Relaxed structures from a DFT study of Zr(NEtMe)4 adsorbed on Si(110), with one H on each top Si atom

They can include metastable forms and reference structures, such as a clean host or a free molecule. Learned potentials proposed many of the starting structures, and made any amorphous part.

A slab (C12H64N4Si80Zr), relaxed in r2SCAN+rVV10 with the first 32 atoms held:
161
Lattice="13.3149 0 0 -4.4383 12.5534 0 0 0 34" pbc="T T F"
H 2.933 2.634 5
H 9.59 2.634 5
H -0.713 2.858 5
H 5.944 2.858 5
H -1.506 5.772 5
H 5.152 5.772 5
H 1.506 5.997 5
H 8.163 5.997 5
H 0.713 8.911 5
H 7.371 8.911 5
H -2.933 9.135 5
H 3.725 9.135 5
H -3.725 12.049 5
H 2.933 12.049 5
H -0.713 12.273 5
H 5.944 12.273 5
Si 0 0 6.214
Si 6.657 0 6.214
Si 0 2.354 6.214
Si 6.657 2.354 6.214
Si 2.219 3.138 6.214
Si 8.877 3.138 6.214
Si 2.219 5.492 6.214
Si 8.877 5.492 6.214
Si -2.219 6.277 6.214
Si 4.438 6.277 6.214
Si -2.219 8.63 6.214
Si 4.438 8.63 6.214
Si 0 9.415 6.214
Si 6.657 9.415 6.214
Si 0 11.769 6.214
Si 6.657 11.769 6.214
Si 3.328 -0.001 8.129
Si 9.985 0 8.129
Si 3.33 2.353 8.125
Si 9.986 2.353 8.126
Si -1.111 3.138 8.127
Si 5.547 3.14 8.127
Si -1.109 5.492 8.126
Si 5.549 5.493 8.128
Si 1.11 6.278 8.129
Si 7.767 6.278 8.128
Si 1.11 8.631 8.128
Si 7.768 8.631 8.129
Si -3.329 9.416 8.13
Si 3.329 9.417 8.129
Si -3.329 11.768 8.13
Si 3.328 11.77 8.13
Si 6.653 0.004 10.048
Si 0.001 2.351 10.044
Si 6.655 2.358 10.048
Si 2.218 3.14 10.039
Si 8.874 3.141 10.041
Si 2.221 5.492 10.046
Si 8.876 5.494 10.049
Si -2.219 6.28 10.042
Si 4.439 6.279 10.046
Si 4.44 8.633 10.047
Si 0 9.414 10.047
Si 6.66 9.415 10.05
Si 6.657 11.768 10.049
Si -2.22 8.634 10.053
Si -0.003 11.768 10.051
Si -4.438 12.551 10.051
Si 3.324 0.006 11.969
Si 9.983 0.003 11.967
Si 3.32 2.36 11.959
Si 9.986 2.355 11.955
Si -1.108 3.138 11.961
Si 5.539 3.144 11.966
Si -1.103 5.49 11.951
Si 5.544 5.498 11.97
Si 1.119 6.269 11.973
Si 7.767 6.277 11.972
Si 1.112 8.625 11.963
Si 7.77 8.632 11.973
Si -3.325 9.415 11.981
Si 3.326 9.421 11.963
Si -3.332 11.772 11.979
Si 3.324 11.774 11.968
Si 6.645 0.01 13.88
Si 13.299 0.019 13.887
Si 0.005 2.365 13.88
Si 6.657 2.354 13.874
Si 2.215 3.136 13.879
Si 8.865 3.14 13.861
Si 2.226 5.481 13.896
Si 8.891 5.483 13.879
Si -2.213 6.267 13.864
Si 4.429 6.294 13.881
Si -2.199 8.613 13.889
Si 4.44 8.638 13.875
Si 0.001 9.422 13.873
Si 6.648 9.426 13.878
Si 0.002 11.767 13.879
Si 6.658 11.771 13.881
H 2.947 2.577 15.051
H 9.584 2.61 15.059
H -0.702 2.904 15.082
H 5.953 2.862 15.094
H -1.479 5.731 15.051
H 5.175 5.812 15.083
H 1.487 5.985 15.096
H 8.184 5.988 15.096
H 0.735 8.925 15.077
H 7.356 8.923 15.096
H -2.909 9.108 15.109
H 3.729 9.149 15.087
H -3.745 12.062 15.102
H 2.92 12.062 15.095
H -0.711 12.264 15.097
H 5.939 12.27 15.095
H 3.967 4.153 16.417
H 10.87 1.987 16.685
H 10.254 4.874 16.75
H -0.507 7.722 16.797
H 2.434 7.608 16.886
H 3 5.496 17.04
H 1.25 1.115 17.084
H 3.563 1.982 17.091
H 12.424 1.314 17.162
H 9.26 3.544 17.343
C 3.394 4.509 17.287
H -1.583 6.431 17.306
C 11.586 1.915 17.514
H 1.37 8.867 17.511
N 2.327 3.59 17.623
C -0.76 7.064 17.64
C 9.852 4.407 17.651
C 2.067 8.079 17.802
C 2.872 2.273 17.9
C 1.79 1.217 18.028
N 12.041 3.208 17.968
H 4.121 4.627 18.11
H 9.181 5.115 18.142
N 0.361 6.259 18.071
H 2.219 0.245 18.277
H 11.089 1.36 18.326
H 2.91 8.552 18.309
Zr 0.479 4.212 18.366
H -1.136 7.706 18.454
C 10.981 3.99 18.591
C 1.399 7.052 18.714
H 1.076 1.468 18.821
H 3.482 2.297 18.82
H 11.427 4.901 19.032
H 2.17 6.374 19.101
H 10.55 3.439 19.443
H 0.986 7.573 19.595
H 2.779 4.475 20.281
N 0.766 3.888 20.389
H -1.007 2.864 20.745
C 2.016 4.243 21.031
C -0.205 3.34 21.318
H 2.402 3.408 21.636
H 1.936 5.116 21.694
H -1.313 5.16 21.703
H 0.266 2.539 21.913
C -0.817 4.368 22.269
H 11.761 3.898 22.925
H -0.057 4.831 22.901

A slab (C12H64N4Si80Zr), relaxed in r2SCAN+rVV10 with the first 32 atoms held:
161
Lattice="13.3149 0 0 -4.4383 12.5534 0 0 0 34" pbc="T T F"
H 2.933 2.634 5
H 9.59 2.634 5
H -0.713 2.858 5
H 5.944 2.858 5
H -1.506 5.772 5
H 5.152 5.772 5
H 1.506 5.997 5
H 8.163 5.997 5
H 0.713 8.911 5
H 7.371 8.911 5
H -2.933 9.135 5
H 3.725 9.135 5
H -3.725 12.049 5
H 2.933 12.049 5
H -0.713 12.273 5
H 5.944 12.273 5
Si 0 0 6.214
Si 6.657 0 6.214
Si 0 2.354 6.214
Si 6.657 2.354 6.214
Si 2.219 3.138 6.214
Si 8.877 3.138 6.214
Si 2.219 5.492 6.214
Si 8.877 5.492 6.214
Si -2.219 6.277 6.214
Si 4.438 6.277 6.214
Si -2.219 8.63 6.214
Si 4.438 8.63 6.214
Si 0 9.415 6.214
Si 6.657 9.415 6.214
Si 0 11.769 6.214
Si 6.657 11.769 6.214
Si 3.327 0.001 8.123
Si 9.985 0 8.125
Si 3.328 2.355 8.129
Si 9.987 2.353 8.127
Si -1.11 3.139 8.13
Si 5.547 3.138 8.129
Si -1.11 5.492 8.13
Si 5.546 5.491 8.129
Si 1.108 6.277 8.128
Si 7.765 6.276 8.124
Si 1.109 8.629 8.13
Si 7.768 8.628 8.124
Si -3.328 9.414 8.131
Si 3.327 9.414 8.129
Si -3.329 11.768 8.13
Si 3.329 11.767 8.128
Si -0.001 0.001 10.049
Si 6.659 2.352 10.048
Si 2.217 3.142 10.048
Si 8.878 3.136 10.046
Si 8.878 5.489 10.038
Si 4.433 6.276 10.048
Si 6.655 9.414 10.037
Si 0.001 11.766 10.034
Si 6.659 11.766 10.038
Si 2.219 12.551 10.047
Si -0.001 2.355 10.051
Si 2.213 5.495 10.051
Si -2.218 6.275 10.053
Si -2.217 8.629 10.051
Si 4.435 8.629 10.051
Si 0.002 9.413 10.051
Si 3.325 0.001 11.942
Si 7.764 6.275 11.948
Si 7.769 8.628 11.949
Si 9.992 2.347 11.963
Si 3.327 2.353 11.965
Si -1.106 3.137 11.977
Si 5.547 3.137 11.966
Si -1.118 5.494 11.984
Si 5.546 5.49 11.965
Si 1.103 6.278 11.976
Si 1.105 8.633 11.981
Si -3.328 9.415 11.97
Si 3.33 9.412 11.977
Si -3.331 11.768 11.97
Si 3.332 11.765 11.966
Si 5.551 12.549 11.955
Si 0.002 11.774 13.846
Si 6.648 0.003 13.871
Si 0.011 2.342 13.889
Si 6.665 2.346 13.875
Si 2.216 3.139 13.882
Si 8.871 3.136 13.867
Si 2.228 5.484 13.881
Si 8.868 5.478 13.857
Si 4.436 6.277 13.881
Si 11.069 6.289 13.896
Si -2.229 8.636 13.899
Si 4.458 8.621 13.886
Si -0.021 9.43 13.889
Si 6.664 9.417 13.86
Si 6.666 11.761 13.864
Si 8.874 12.55 13.892
H 8.106 5.959 15.046
H 7.417 8.908 15.046
H -0.732 12.327 15.02
H 2.936 2.638 15.094
H 9.583 2.645 15.088
H 5.957 2.85 15.092
H -0.703 2.855 15.099
H -1.541 5.774 15.11
H 5.148 5.769 15.093
H 1.518 5.987 15.097
H 0.697 8.943 15.108
H 3.754 9.129 15.104
H -2.946 9.16 15.106
H -3.745 12.019 15.108
H 2.908 12.047 15.093
H 5.932 12.268 15.063
H 9.449 7.156 16.451
H 2.371 0.471 16.604
H 7.554 11.014 16.821
H -1.203 10.688 16.947
H 6.062 10.088 17.032
H 0.046 1.104 17.067
H -1.569 8.123 17.091
H 7.234 8.147 17.143
H 7.252 6.386 17.269
H 0.025 11.901 17.316
C 9.19 7.285 17.516
C 6.721 10.827 17.517
C 2.437 0.03 17.615
C -0.942 11.503 17.628
H 6.156 11.77 17.591
C 7.682 7.305 17.672
H 9.587 6.387 18.021
N 9.864 8.456 18.042
N -3.3 12.109 18.036
C 0.203 0.667 18.068
C -2.019 8.225 18.092
H 2.759 0.859 18.272
H 12.54 0.36 18.449
H -1.789 7.303 18.648
H -1.503 9.042 18.604
H -0.822 11.092 18.634
H 0.567 1.48 18.717
H 7.4 7.384 18.724
Zr 9.261 10.297 18.785
N 7.207 10.369 18.801
H 5.476 9.294 19.247
C 6.125 10.059 19.707
H 5.485 10.947 19.847
N -3.406 10.229 20.727
H -1.467 12.233 20.695
H 10.19 8.166 20.906
H 7.222 8.667 20.946
H -3.921 12.241 20.942
C 6.608 9.564 21.056
C -3.029 9.072 21.508
C -3.334 11.479 21.471
H 7.216 10.319 21.557
H 5.759 9.319 21.696
C -1.916 12.011 21.664
H -1.992 9.12 21.87
H -1.284 11.284 22.176
H 2.517 0.373 22.259
H 9.639 8.959 22.391
H -3.819 11.349 22.452

A slab (C12H64N4Si80Zr), relaxed in r2SCAN+rVV10 with the first 32 atoms held:
161
Lattice="13.3149 0 0 -4.4383 12.5534 0 0 0 34" pbc="T T F"
H 2.933 2.634 5
H 9.59 2.634 5
H -0.713 2.858 5
H 5.944 2.858 5
H -1.506 5.772 5
H 5.152 5.772 5
H 1.506 5.997 5
H 8.163 5.997 5
H 0.713 8.911 5
H 7.371 8.911 5
H -2.933 9.135 5
H 3.725 9.135 5
H -3.725 12.049 5
H 2.933 12.049 5
H -0.713 12.273 5
H 5.944 12.273 5
Si 0 0 6.214
Si 6.657 0 6.214
Si 0 2.354 6.214
Si 6.657 2.354 6.214
Si 2.219 3.138 6.214
Si 8.877 3.138 6.214
Si 2.219 5.492 6.214
Si 8.877 5.492 6.214
Si -2.219 6.277 6.214
Si 4.438 6.277 6.214
Si -2.219 8.63 6.214
Si 4.438 8.63 6.214
Si 0 9.415 6.214
Si 6.657 9.415 6.214
Si 0 11.769 6.214
Si 6.657 11.769 6.214
Si 3.329 0.001 8.129
Si 9.985 0.001 8.13
Si 3.33 2.354 8.128
Si 9.986 2.354 8.129
Si -1.111 3.14 8.125
Si 5.548 3.139 8.129
Si -1.109 5.493 8.129
Si 5.549 5.492 8.129
Si 1.109 6.277 8.129
Si 7.767 6.277 8.129
Si 1.109 8.631 8.129
Si 7.768 8.63 8.128
Si -3.329 9.416 8.126
Si 3.327 9.416 8.124
Si -3.328 11.768 8.128
Si 3.328 11.77 8.129
Si 0 0 10.045
Si 6.657 0.002 10.049
Si 0.003 2.353 10.038
Si 6.658 2.356 10.048
Si 2.221 3.139 10.048
Si 8.877 3.139 10.049
Si 2.22 5.492 10.048
Si -2.22 6.28 10.047
Si 4.439 6.276 10.048
Si -2.222 8.634 10.046
Si 4.44 8.629 10.037
Si -0.002 9.416 10.048
Si 6.657 9.416 10.046
Si 6.657 11.769 10.049
Si 8.876 5.493 10.05
Si -0.001 11.77 10.05
Si 3.331 9.415 11.95
Si 3.326 0.001 11.971
Si 3.332 2.354 11.968
Si 9.989 2.353 11.968
Si -1.107 3.138 11.951
Si 5.55 3.14 11.97
Si -1.108 5.49 11.963
Si 5.548 5.494 11.972
Si 1.11 6.278 11.968
Si 7.766 6.281 11.97
Si 1.111 8.632 11.966
Si 7.761 8.635 11.97
Si 9.981 9.42 11.963
Si -3.335 11.775 11.97
Si 3.33 11.768 11.967
Si 5.55 12.552 11.973
Si 6.652 0.001 13.879
Si 13.302 0.015 13.883
Si 6.669 2.346 13.879
Si 0.008 2.361 13.862
Si 2.215 3.146 13.877
Si 8.873 3.143 13.879
Si 2.227 5.489 13.88
Si 8.884 5.488 13.88
Si 4.43 6.289 13.882
Si 11.091 6.278 13.873
Si -2.211 8.621 13.864
Si 4.438 8.633 13.864
Si -0.007 9.42 13.878
Si 6.649 9.423 13.886
Si 0.006 11.764 13.882
Si 6.662 11.766 13.892
H -0.717 2.908 15.046
H 3.675 9.149 15.039
H 2.917 2.636 15.095
H 9.586 2.639 15.095
H 5.957 2.849 15.094
H -1.511 5.781 15.091
H 5.144 5.795 15.1
H 1.512 5.99 15.095
H 8.175 5.994 15.096
H 0.7 8.914 15.095
H 7.376 8.915 15.09
H -2.93 9.118 15.074
H 2.927 12.049 15.094
H -3.719 12.058 15.082
H -0.707 12.267 15.097
H 5.941 12.268 15.102
H 11.427 1.626 16.518
H 5.527 8.347 16.618
H 5.072 10.015 16.925
H 9.197 10.025 16.856
H -2.603 10.924 17.008
H 9.301 0.256 17.082
H 0.412 0.773 17.125
H 0.275 2.527 17.339
C 5.357 9.08 17.424
H 7.516 7.483 17.549
C -3.298 10.259 17.547
C 11.722 1.469 17.569
C -0.083 1.56 17.698
H 3.295 8.457 17.676
H -2.766 9.314 17.735
N 11.202 0.21 18.047
C 9.753 0.186 18.084
H 11.257 2.296 18.132
N 6.593 9.292 18.148
C 4.192 8.6 18.286
C 7.284 8.055 18.462
H 4.947 11.802 18.531
H 9.346 1.006 18.694
H 0.223 1.45 18.742
N -3.813 10.883 18.748
H 4.42 7.649 18.77
Zr 7.455 11.025 18.895
H 8.238 8.264 18.961
H 6.711 7.394 19.128
H 3.966 9.33 19.066
H -2.037 11.921 19.148
H -1.564 9.498 19.681
C -2.783 11.305 19.677
C -2.075 10.153 20.388
H -3.245 11.952 20.429
H 11.133 0.711 20.844
H -2.798 9.555 20.947
N 7.018 11.216 20.902
H -1.328 10.532 21.088
H 6.98 9.132 21.156
C 6.72 12.461 21.589
C 6.844 10.046 21.741
H 5.711 12.411 22.032
H 5.833 10.007 22.177
H 13.166 0.356 22.271
H 7.562 10.006 22.571
C 12.157 0.279 22.683
H 11.895 1.24 23.131
H 7.737 12.089 23.482

A slab (C12H64N4Si80Zr), relaxed in r2SCAN+rVV10 with the first 32 atoms held:
161
Lattice="13.3149 0 0 -4.4383 12.5534 0 0 0 34" pbc="T T F"
H 2.933 2.634 5
H 9.59 2.634 5
H -0.713 2.858 5
H 5.944 2.858 5
H -1.506 5.772 5
H 5.152 5.772 5
H 1.506 5.997 5
H 8.163 5.997 5
H 0.713 8.911 5
H 7.371 8.911 5
H -2.933 9.135 5
H 3.725 9.135 5
H -3.725 12.049 5
H 2.933 12.049 5
H -0.713 12.273 5
H 5.944 12.273 5
Si 0 0 6.214
Si 6.657 0 6.214
Si 0 2.354 6.214
Si 6.657 2.354 6.214
Si 2.219 3.138 6.214
Si 8.877 3.138 6.214
Si 2.219 5.492 6.214
Si 8.877 5.492 6.214
Si -2.219 6.277 6.214
Si 4.438 6.277 6.214
Si -2.219 8.63 6.214
Si 4.438 8.63 6.214
Si 0 9.415 6.214
Si 6.657 9.415 6.214
Si 0 11.769 6.214
Si 6.657 11.769 6.214
Si 3.326 0.001 8.125
Si 9.986 0.001 8.126
Si 3.328 2.354 8.129
Si 9.987 2.354 8.127
Si -1.11 3.139 8.129
Si 5.546 3.14 8.128
Si -1.108 5.492 8.128
Si 5.548 5.493 8.129
Si 1.11 6.277 8.129
Si 7.766 6.279 8.124
Si 1.11 8.63 8.129
Si 7.766 8.632 8.13
Si -3.329 9.415 8.129
Si 3.328 9.415 8.129
Si -3.33 11.769 8.129
Si 3.33 11.769 8.127
Si 6.656 0.002 10.043
Si 13.313 0 10.048
Si -0.001 2.354 10.049
Si 6.656 2.355 10.047
Si 2.218 3.139 10.049
Si 8.875 3.14 10.043
Si 2.22 5.492 10.047
Si 8.878 5.493 10.037
Si -2.218 6.277 10.047
Si 4.438 6.278 10.049
Si -2.22 8.631 10.049
Si -0.001 9.414 10.048
Si 0.001 11.768 10.038
Si 6.655 11.771 10.046
Si 4.438 8.633 10.05
Si 6.657 9.417 10.05
Si 3.331 -0.001 11.954
Si 9.979 0.007 11.961
Si 3.33 2.353 11.967
Si 9.978 2.361 11.967
Si 5.549 3.138 11.969
Si 12.201 3.139 11.969
Si -1.107 5.492 11.967
Si 5.551 5.491 11.967
Si 1.112 6.276 11.968
Si 7.769 6.277 11.953
Si 1.11 8.63 11.968
Si 7.765 8.631 11.972
Si -3.33 9.415 11.971
Si 3.326 9.42 11.969
Si -3.327 11.769 11.967
Si 3.321 11.776 11.967
Si 6.646 0.013 13.882
Si 13.307 0.006 13.876
Si 0.004 2.35 13.88
Si 6.661 2.357 13.888
Si 2.212 3.14 13.878
Si 8.866 3.143 13.885
Si 2.229 5.485 13.878
Si 8.886 5.493 13.863
Si 4.434 6.283 13.878
Si 11.092 6.281 13.877
Si -2.211 8.625 13.88
Si 4.44 8.628 13.88
Si -0.005 9.418 13.879
Si 6.645 9.425 13.883
Si 0.003 11.761 13.864
Si 6.662 11.77 13.866
H 8.163 6.049 15.045
H -0.756 12.269 15.046
H 2.924 2.634 15.093
H 9.591 2.611 15.077
H -0.709 2.851 15.095
H 5.943 2.875 15.09
H -1.517 5.774 15.094
H 5.147 5.781 15.095
H 1.518 5.989 15.092
H 0.71 8.923 15.096
H 7.356 8.927 15.102
H -2.923 9.127 15.096
H 3.721 9.128 15.094
H -3.741 12.053 15.094
H 2.945 12.05 15.075
H 5.948 12.289 15.072
H 4.51 1.138 16.536
H 9.532 4.583 16.549
H 6.89 4.782 16.492
H 4.919 10.815 16.839
H 1.918 11.346 17.035
H 8.553 0.546 17.081
H 0.153 11.438 17.067
H 4.724 2.723 17.262
H 10.284 0.535 17.375
C 4.618 1.662 17.496
C 9.438 4.184 17.57
C 7.039 4.67 17.579
H 10.143 3.354 17.661
C 1.042 11.311 17.686
C 9.319 0.205 17.799
H 8.076 6.57 17.781
C 4.855 11.232 17.847
N 8.102 3.72 17.856
H 3.668 1.533 18.042
H 6.093 4.242 17.954
H 6.331 6.667 18.007
H 0.989 10.318 18.138
C 7.212 6.052 18.202
N 5.74 1.194 18.275
H 9.772 4.98 18.253
H 3.931 10.875 18.308
H 5.696 10.839 18.421
C 1.123 12.388 18.766
Zr 7.455 2.119 18.98
N 9.08 0.865 19.072
H 7.35 5.975 19.282
H 1.962 12.149 19.438
H 0.214 12.334 19.389
H 11.092 0.804 19.711
C 10.076 0.588 20.079
H 5.631 12.095 20.412
H 9.083 3.669 20.53
H 4.51 2.253 20.573
N 7.163 2.861 20.885
H 9.899 1.208 20.959
C 8.293 3.678 21.291
H 8.009 4.73 21.449
H 5.276 0.945 21.477
C 4.949 1.985 21.537
C 6.113 2.892 21.88
H 5.751 3.927 22.011
H 8.741 3.314 22.228
H 4.173 2.053 22.301
H 6.526 2.598 22.859

The free adsorbate (C12H32N4Zr), relaxed in r2SCAN+rVV10:
49
C12H32N4Zr
Zr 0.139 -0.152 -0.221
C 1.576 3.765 -0.078
C 0.321 2.964 0.264
N 0.051 1.866 -0.645
C -0.392 2.296 -1.956
H 2.451 3.111 -0.087
H 1.497 4.238 -1.057
H 1.742 4.554 0.658
H -0.545 3.647 0.294
H 0.423 2.557 1.275
H -0.69 1.431 -2.56
H -1.264 2.966 -1.892
H 0.387 2.826 -2.522
C -0.974 -0.242 3.93
C -0.426 -1.113 2.802
N 0.341 -0.386 1.813
C 1.611 0.117 2.297
H -1.6 0.554 3.525
H -0.17 0.219 4.506
H -1.575 -0.839 4.62
H 0.19 -1.919 3.238
H -1.26 -1.605 2.291
H 1.508 0.923 3.036
H 2.198 0.534 1.465
H 2.223 -0.678 2.752
C -3.703 0.29 -1.019
C -2.731 -0.503 -0.149
N -1.589 -1.063 -0.854
C -1.921 -2.085 -1.816
H -4.164 -0.345 -1.777
H -3.181 1.104 -1.525
H -4.504 0.716 -0.412
H -2.356 0.165 0.646
H -3.279 -1.303 0.378
H -1.005 -2.524 -2.217
H -2.5 -1.704 -2.668
H -2.512 -2.893 -1.357
C 1.672 -3.045 0.024
C 2.327 -2.255 -1.097
N 1.692 -0.972 -1.324
C 2.318 -0.27 -2.426
H 2.137 -4.025 0.128
H 0.607 -3.202 -0.178
H 1.759 -2.525 0.981
H 2.293 -2.849 -2.025
H 3.398 -2.119 -0.87
H 2.257 -0.847 -3.361
H 3.386 -0.078 -2.236
H 1.839 0.696 -2.596
